Relaxed structures: P42/mnm RuO2(100) on Pm-3m Sr3SnO(110)

8 cells of RuO2(100) on 3 of Sr3SnO(110), with [010] along [1-11]; the film is strained by +1.0% and −0.6% in the plane and −0.1% along its normal. The learned potential PET-MAD placed the film on the substrate, for up to three pairs of terminations. DFT then relaxed up to 6 Å on each side of the interface, with the rest of the substrate held and the rest of the film rigid, and the same atoms of each slab alone.

The interface (108 O, 48 Ru, 12 Sn and 36 Sr atoms), relaxed in r2SCAN+rVV10:
204
Lattice="5.1311 7.2564 0 -10.2621 7.2564 0 0 0 43.2" pbc="T T F"
Sr -2.568 2.227 7.435
Sr -7.699 9.483 7.435
Sr -2.568 9.483 7.435
Sr -5.133 7.122 8.776
Sr -0.002 7.122 8.776
Sr -5.133 14.379 8.776
O -7.7 7.488 8.853
O -2.569 7.488 8.853
O 2.562 7.488 8.853
Sn -0.001 3.518 8.972
Sn -5.132 10.774 8.972
Sn -0.001 10.774 8.972
Sr -2.565 5.327 10.452
Sr 2.566 5.327 10.452
Sr -2.565 12.583 10.452
Sr -7.697 8.934 10.848
Sr -2.566 8.934 10.848
Sr 2.565 8.934 10.848
O -2.568 3.62 12.503
Sr -5.132 3.669 12.507
Sr -0.001 3.669 12.507
Sn -5.132 7.2 12.487
Sn -0.001 7.2 12.487
O -7.699 10.877 12.503
Sr -5.132 10.926 12.507
O -2.568 10.877 12.503
Sn -5.132 14.456 12.487
Sr -2.566 1.814 14.302
Sr -7.697 5.442 14.302
Sr -2.566 5.442 14.302
Sr 2.566 5.442 14.302
Sr -7.697 9.07 14.302
Sr -2.566 9.07 14.302
Sn 0.049 3.667 15.927
O 2.583 7.235 15.906
O -2.554 7.275 15.938
O -7.746 7.25 15.98
Sr -5.179 7.175 16.011
Sr 0.127 7.425 15.985
Sn -5.182 10.834 15.958
Sr 5.046 7.247 16.106
Sn -5.071 3.655 16.808
Sr -7.798 9.14 17.875
Sr -1.865 5.696 17.988
Sr 2.458 5.406 18.245
Sr -3.156 9.03 18.169
Sr -2.962 12.517 18.178
Sr -2.057 2.375 18.497
Sn -5.013 5.982 19.09
Sn 0.025 8.486 19.084
O -3.318 10.764 19.64
Sn -0.04 0.082 19.724
O -1.359 4.24 19.706
O -7.579 10.63 19.677
Sr -5.405 11.41 20.773
Sr 0.449 3.393 21.119
Sr -7.157 8.253 21.26
Sr -1.824 10.261 21.45
Sr -2.534 5.25 21.521
Sr 2.041 7.636 21.999
O 0.407 5.782 22.243
O -4.656 4.191 22.274
O -1.689 2.997 22.537
O -1.855 8.025 22.476
O -4.391 9.949 22.465
O -9.108 8.594 22.643
O -6.999 11.817 22.593
O -6.684 6.475 22.65
Ru -0.638 1.541 23.568
Ru -3.442 3.298 23.648
Ru -8.37 6.921 23.636
Ru -5.781 5.039 23.692
Ru 1.657 5.039 23.722
Ru -0.729 6.762 23.678
Ru -3.38 8.618 23.663
Ru -5.948 10.524 23.718
O 2.555 8.861 24.317
O -2.497 12.491 24.449
O -5.092 14.343 24.359
O -2.537 7.034 24.521
O -5.167 8.876 24.529
O -0.049 10.637 24.526
O -0.047 5.208 24.629
O -7.699 10.768 24.604
O 2.604 6.182 24.927
O -2.585 9.755 24.95
O -5.098 11.66 24.934
O -2.587 4.292 25.038
O -5.152 6.192 25.044
O -7.687 7.986 25.019
O -0.037 7.977 24.981
O -0.047 2.534 25.053
Ru 1.773 7.779 25.805
Ru -3.338 11.395 25.819
Ru -5.902 13.237 25.798
Ru -0.853 4.076 25.938
Ru -3.364 5.932 25.888
Ru -5.945 7.756 25.901
Ru -0.837 9.525 25.881
Ru -8.516 9.579 25.894
O 3.553 7.591 26.678
O 0.982 9.358 26.715
O -1.59 11.172 26.732
O -4.126 13.018 26.695
O 0.95 3.903 26.791
O -1.611 5.716 26.779
O -4.143 7.547 26.752
O -6.734 9.374 26.761
O -4.17 4.829 27.247
O 0.997 6.661 27.212
O -9.291 8.447 27.248
O -4.156 10.293 27.21
O -6.703 12.12 27.202
O -1.617 2.99 27.283
O -6.722 6.643 27.261
O -1.601 8.446 27.253
Ru -0.807 1.4 28.114
Ru -3.384 3.218 28.116
Ru -5.937 5.037 28.11
Ru 1.776 5.06 28.09
Ru -8.5 6.851 28.108
Ru -0.793 6.856 28.106
Ru -3.371 8.678 28.108
Ru -5.926 10.506 28.092
O -0.016 5.247 28.967
O -2.582 7.062 28.967
O -5.147 8.876 28.967
O 2.549 8.876 28.967
O -7.713 10.69 28.967
O -0.016 10.69 28.967
O -2.582 12.504 28.967
O -5.147 14.318 28.967
O -0.018 2.528 29.461
O -2.583 4.342 29.461
O -5.149 6.156 29.461
O 2.548 6.156 29.461
O -7.714 7.971 29.461
O -0.018 7.971 29.461
O -2.583 9.785 29.461
O -5.148 11.599 29.461
Ru -0.8 4.131 30.33
Ru -3.365 5.945 30.33
Ru -5.931 7.759 30.33
Ru 1.766 7.759 30.33
Ru -8.496 9.573 30.33
Ru -0.8 9.573 30.33
Ru -3.365 11.387 30.33
Ru -5.931 13.201 30.33
O 0.977 3.923 31.188
O -1.589 5.738 31.188
O -4.154 7.552 31.188
O 3.542 7.552 31.188
O -6.72 9.366 31.188
O 0.977 9.366 31.188
O -1.589 11.18 31.188
O -4.154 12.994 31.188
O -1.591 3.017 31.705
O -4.157 4.831 31.705
O -6.722 6.645 31.705
O 0.975 6.645 31.705
O -9.287 8.459 31.705
O -1.591 8.459 31.705
O -4.157 10.273 31.705
O -6.722 12.087 31.705
Ru -0.806 1.405 32.568
Ru -3.372 3.219 32.568
Ru -5.937 5.033 32.568
Ru 1.759 5.033 32.568
Ru -8.503 6.848 32.568
Ru -0.806 6.847 32.568
Ru -3.372 8.662 32.568
Ru -5.937 10.476 32.568
O -0.02 5.239 33.431
O -2.585 7.054 33.431
O -5.151 8.868 33.431
O 2.546 8.868 33.431
O -7.716 10.682 33.431
O -0.02 10.682 33.431
O -2.585 12.496 33.431
O -5.151 14.31 33.431
O -0.033 2.495 33.964
O -2.599 4.309 33.964
O -5.164 6.123 33.964
O 2.533 6.123 33.964
O -7.729 7.937 33.964
O -0.033 7.937 33.964
O -2.598 9.751 33.964
O -5.164 11.565 33.964
Ru -0.759 4.193 34.808
Ru -3.324 6.007 34.808
Ru -5.89 7.821 34.808
Ru 1.807 7.821 34.808
Ru -8.456 9.635 34.808
Ru -0.759 9.635 34.808
Ru -3.324 11.449 34.808
Ru -5.89 13.263 34.808
O 0.855 3.757 35.719
O -1.711 5.571 35.719
O -4.276 7.385 35.719
O 3.42 7.385 35.719
O -6.842 9.199 35.719
O 0.855 9.199 35.719
O -1.711 11.013 35.719
O -4.276 12.827 35.719

The strained slab of P42/mnm RuO2(100) alone (96 O and 48 Ru atoms), relaxed in r2SCAN+rVV10:
144
Lattice="5.1311 7.2564 0 -10.2621 7.2564 0 0 0 26.88" pbc="T T F"
O -1.725 2.861 6.923
O -4.29 4.675 6.923
O -6.856 6.489 6.923
O 0.84 6.489 6.923
O -9.422 8.303 6.923
O -1.725 8.303 6.923
O -4.29 10.117 6.923
O -6.856 11.931 6.923
Ru -0.753 1.514 7.856
Ru -3.318 3.328 7.856
Ru -5.884 5.143 7.856
Ru 1.813 5.143 7.856
Ru -8.449 6.957 7.856
Ru -0.753 6.957 7.856
Ru -3.318 8.771 7.856
Ru -5.884 10.585 7.856
O -0.03 5.257 8.703
O -2.596 7.071 8.703
O -5.161 8.885 8.703
O 2.535 8.885 8.704
O -7.727 10.7 8.704
O -0.03 10.699 8.704
O -2.596 12.513 8.703
O -5.161 14.328 8.703
O -0.009 2.565 9.233
O -2.575 4.379 9.233
O -5.141 6.193 9.233
O 2.556 6.193 9.233
O -7.706 8.007 9.233
O -0.009 8.008 9.233
O -2.575 9.822 9.233
O -5.141 11.636 9.233
Ru -0.799 4.17 10.092
Ru -3.365 5.984 10.092
Ru -5.93 7.798 10.092
Ru 1.766 7.798 10.092
Ru -8.496 9.612 10.092
Ru -0.799 9.612 10.092
Ru -3.364 11.426 10.092
Ru -5.93 13.24 10.092
O 0.987 3.974 10.953
O -1.579 5.788 10.953
O -4.144 7.602 10.953
O 3.553 7.602 10.953
O -6.71 9.417 10.952
O 0.987 9.416 10.953
O -1.578 11.231 10.952
O -4.144 13.045 10.952
O -1.577 3.069 11.468
O -4.142 4.883 11.468
O -6.708 6.697 11.468
O 0.989 6.698 11.469
O -9.274 8.512 11.468
O -1.577 8.512 11.469
O -4.142 10.326 11.468
O -6.708 12.14 11.468
Ru -0.789 1.463 12.331
Ru -3.354 3.277 12.331
Ru -5.92 5.091 12.331
Ru 1.777 5.091 12.332
Ru -8.485 6.905 12.332
Ru -0.789 6.905 12.332
Ru -3.354 8.72 12.332
Ru -5.92 10.534 12.331
O -0.004 5.293 13.19
O -2.569 7.107 13.19
O -5.135 8.921 13.19
O 2.562 8.921 13.19
O -7.7 10.736 13.19
O -0.004 10.735 13.19
O -2.569 12.55 13.19
O -5.135 14.364 13.19
O -0.005 2.574 13.685
O -2.571 4.388 13.685
O -5.136 6.202 13.685
O 2.56 6.202 13.685
O -7.702 8.016 13.685
O -0.005 8.016 13.685
O -2.571 9.83 13.685
O -5.136 11.645 13.685
Ru -0.787 4.177 14.554
Ru -3.353 5.991 14.554
Ru -5.918 7.805 14.554
Ru 1.778 7.805 14.554
Ru -8.484 9.619 14.554
Ru -0.787 9.619 14.554
Ru -3.353 11.433 14.554
Ru -5.918 13.247 14.554
O 0.989 3.969 15.412
O -1.576 5.783 15.412
O -4.142 7.597 15.412
O 3.555 7.598 15.412
O -6.707 9.412 15.412
O 0.989 9.412 15.412
O -1.576 11.226 15.412
O -4.142 13.04 15.412
O -1.579 3.062 15.929
O -4.144 4.876 15.929
O -6.71 6.69 15.929
O 0.987 6.691 15.929
O -9.275 8.505 15.929
O -1.579 8.505 15.929
O -4.144 10.319 15.929
O -6.71 12.133 15.929
Ru -0.794 1.451 16.792
Ru -3.359 3.265 16.792
Ru -5.925 5.079 16.792
Ru 1.772 5.079 16.792
Ru -8.491 6.893 16.792
Ru -0.794 6.893 16.792
Ru -3.359 8.707 16.792
Ru -5.925 10.521 16.792
O -0.007 5.285 17.654
O -2.573 7.099 17.654
O -5.138 8.913 17.654
O 2.558 8.913 17.654
O -7.704 10.727 17.654
O -0.007 10.727 17.654
O -2.573 12.542 17.654
O -5.138 14.356 17.654
O -0.021 2.54 18.188
O -2.586 4.355 18.188
O -5.152 6.169 18.188
O 2.545 6.169 18.188
O -7.717 7.983 18.188
O -0.021 7.983 18.188
O -2.586 9.797 18.188
O -5.152 11.611 18.188
Ru -0.747 4.238 19.032
Ru -3.312 6.052 19.032
Ru -5.878 7.867 19.032
Ru 1.819 7.867 19.032
Ru -8.443 9.681 19.032
Ru -0.747 9.681 19.032
Ru -3.312 11.495 19.032
Ru -5.878 13.309 19.032
O 0.867 3.802 19.943
O -1.698 5.616 19.943
O -4.264 7.43 19.943
O 3.433 7.431 19.943
O -6.83 9.245 19.943
O 0.867 9.245 19.943
O -1.698 11.059 19.943
O -4.264 12.873 19.943
